Relaxed surfaces of MgBe3GeN4 (P3m1)

Miller indices refer to the conventional cell with roughly a = 3.0 Å, c = 9.7 Å. A slab's termination, or an adsorbate's site, needn't be the most stable one. Unless it was free, the lattice is the bulk crystal's, which may come from another functional.

A (0001) slab (6 Be, 2 Ge, 2 Mg and 8 N atoms), relaxed in r2SCAN with the first 9 atoms held:
18
Lattice="2.9628 0 0 -1.4814 2.5658 0 0 0 32.4183" pbc="T T F"
Be 1.481 0.855 11.546
N 0 1.711 11.885
Mg 0 0 13.461
N 1.481 0.855 14.744
Be 0 1.711 15.271
N 0 1.711 17.147
Ge 1.481 0.855 17.857
N 1.481 0.855 19.665
Be 0 1.711 20.138
N 0 1.711 7.222
Ge 1.481 0.855 7.853
N 1.481 0.855 9.72
Be 0 1.711 10.121
Be 1.481 0.855 21.454
N 0 1.711 21.887
Mg 0 0 23.353
N 1.481 0.855 24.753
Be 0 1.711 25.146

A (11-20) slab (21 Be, 7 Ge, 7 Mg and 28 N atoms), relaxed in r2SCAN:
63
Lattice="5.1316 0 0 0 9.9869 0 0 0 23.2083" pbc="T T F"
Ge 3.386 5.859 6.966
N 1.752 5.056 7.115
Mg 0.051 1.454 7.238
N 3.511 2.768 7.328
N 3.263 7.675 7.257
N 1.666 9.841 7.306
Be 1.665 8.213 7.36
Be 3.224 9.373 7.38
Be 2.058 3.477 7.534
Ge 0.881 5.807 8.5
Mg 2.574 1.382 8.624
N 0.936 2.76 8.643
Be 4.361 3.377 8.64
N 4.288 5.17 8.597
N 0.775 7.632 8.636
N 4.244 9.871 8.626
Be 4.25 8.062 8.655
Be 0.798 9.516 8.701
Mg 0.011 1.462 10.15
N 1.713 5.161 10.105
Ge 3.43 5.85 10.08
N 3.385 7.67 10.138
Be 1.671 8.1 10.138
Be 3.381 9.483 10.145
N 3.45 2.744 10.154
Be 1.764 3.315 10.151
N 1.672 9.86 10.153
Mg 2.57 1.418 11.604
N 0.893 2.753 11.604
Be 4.307 3.329 11.604
N 4.274 5.155 11.604
Ge 0.866 5.836 11.604
N 0.82 7.653 11.604
Be 4.251 8.108 11.604
Be 0.826 9.498 11.604
N 4.25 9.871 11.604
Mg 0.011 1.462 13.059
N 3.45 2.744 13.054
Be 1.764 3.315 13.057
N 1.713 5.161 13.104
Ge 3.43 5.85 13.129
N 3.385 7.67 13.07
Be 1.671 8.1 13.07
Be 3.381 9.483 13.063
N 1.672 9.86 13.056
Be 0.798 9.516 14.507
Mg 2.574 1.382 14.585
N 0.936 2.76 14.565
Be 4.361 3.377 14.568
N 4.288 5.17 14.611
N 0.775 7.632 14.572
Be 4.25 8.062 14.553
N 4.244 9.871 14.582
Ge 0.881 5.807 14.709
Be 2.058 3.477 15.674
Be 1.665 8.213 15.848
Be 3.224 9.373 15.828
N 3.511 2.768 15.88
N 1.666 9.841 15.902
Mg 0.051 1.454 15.97
N 3.263 7.675 15.951
N 1.752 5.056 16.093
Ge 3.386 5.859 16.242

A (10-11) slab (15 Be, 5 Ge, 5 Mg and 20 N atoms), relaxed in r2SCAN with the first 16 atoms held:
45
Lattice="2.9628 0 0 1.4814 10.3113 0 0 0 26.6469" pbc="T T F"
Ge 1.481 4.605 11.117
N 2.963 8.706 11.288
N 1.481 6.355 11.567
Be 1.481 8.165 12.032
Be 1.481 1.675 12.13
N 1.481 3.491 12.597
N 2.963 0.951 12.827
Be 1.481 6.388 13.341
Mg 2.963 9.807 13.337
Ge 2.963 3.966 13.602
N 1.481 8.068 13.773
N 2.963 5.717 14.052
Be 2.963 7.526 14.517
Be 2.963 1.036 14.615
N 2.963 2.853 15.082
N 1.481 0.312 15.312
N 1.481 4.622 7.616
Be 1.481 2.956 7.663
N 2.963 2.161 7.989
Mg 1.481 0.625 8.331
Ge 2.963 5.206 8.423
Be 1.481 7.712 8.629
N 1.481 9.336 8.905
N 2.963 6.993 8.989
Be 2.963 8.832 9.578
Be 2.963 2.355 9.717
N 2.963 4.151 10.132
N 1.481 1.555 10.408
Mg 2.963 0.078 10.835
Be 2.963 6.996 10.851
Be 2.963 5.716 15.788
Mg 1.481 9.142 15.797
Ge 1.481 3.278 16.149
N 2.963 7.436 16.243
N 1.481 5.077 16.472
Be 1.481 6.853 16.949
Be 1.481 0.479 17.243
N 1.481 2.213 17.657
N 1.481 9.981 17.741
Be 1.481 5.003 18.216
Mg 2.963 8.53 18.275
N 1.481 6.806 18.709
Ge 2.963 2.645 18.846
N 2.963 4.495 18.843
Be 2.963 6.148 19.145

A (10-12) slab (30 Be, 10 Ge, 10 Mg and 40 N atoms), relaxed in r2SCAN with the first 30 atoms held:
90
Lattice="5.9255 0 0 0 11.2282 0 0 0 25.7308" pbc="T T F"
Be 1.481 6.521 11.122
Be 4.444 6.521 11.122
Ge 0 2.079 11.724
Ge 2.963 2.079 11.724
Be 1.481 4.498 12.006
Be 4.444 4.498 12.006
Be 0 10.225 12.064
Be 2.963 10.225 12.064
N 0 3.686 12.55
N 2.963 3.686 12.55
N 1.481 9.365 12.584
N 4.444 9.365 12.584
N 1.481 6.041 12.798
N 4.444 6.041 12.798
Mg 0 7.834 12.758
Mg 2.963 7.834 12.758
N 0 0.665 12.921
N 2.963 0.665 12.921
Be 0 5.348 13.404
Be 2.963 5.348 13.404
Ge 1.481 0.906 14.007
Ge 4.444 0.906 14.007
Be 0 3.326 14.288
Be 2.963 3.326 14.288
Be 1.481 9.053 14.346
Be 4.444 9.053 14.346
N 1.481 2.514 14.833
N 4.444 2.514 14.833
N 0 8.192 14.866
N 2.963 8.192 14.866
Ge 0.004 4.535 6.876
Be 1.521 6.837 7.746
Be 4.404 6.836 7.747
N 0 6.053 7.949
Be 0 1.241 7.957
Be 2.963 1.249 7.983
N 2.962 6.204 8.03
N 1.472 0.444 8.113
N 4.454 0.444 8.113
Mg 0 10.059 8.162
Mg 2.963 10.054 8.164
N 2.963 2.897 8.322
N 0 3.013 8.268
N 1.466 8.399 8.368
N 4.459 8.398 8.369
Be 0 7.721 8.917
Be 2.962 7.713 8.934
Ge 1.519 3.295 9.319
Ge 4.407 3.295 9.318
Be 0 5.639 9.735
Be 2.963 5.663 9.656
Be 1.478 0.191 9.859
Be 4.448 0.19 9.859
N 1.481 4.873 10.25
N 4.444 4.873 10.248
N 0 10.518 10.355
N 2.963 10.522 10.35
Mg 1.483 8.97 10.483
Mg 4.443 8.969 10.483
N 1.473 1.866 10.638
N 4.453 1.866 10.639
N 0.001 7.21 10.568
N 2.962 7.244 10.6
Mg 1.481 6.548 14.923
N 2.969 4.883 15.087
N 5.919 4.883 15.088
Mg 4.444 6.658 15.063
N 1.482 10.747 15.278
N 4.444 10.755 15.256
Be 1.481 4.137 15.668
Be 4.444 4.141 15.658
Be 1.481 2.06 16.517
Be 4.444 2.068 16.509
Be 0.353 8.052 16.516
Be 2.61 8.051 16.517
Ge 2.966 10.945 16.47
Ge 5.922 10.945 16.469
N 1.481 6.931 16.949
N 2.964 1.429 17.054
N 5.924 1.429 17.053
Mg 0.037 5.473 17.33
Mg 2.925 5.473 17.33
N 4.443 6.946 17.348
N 1.481 3.728 17.37
N 4.444 3.73 17.358
N 0.059 9.435 17.481
N 2.904 9.435 17.482
Be 2.967 2.964 17.659
Be 5.921 2.964 17.658
Ge 4.444 8.663 17.882
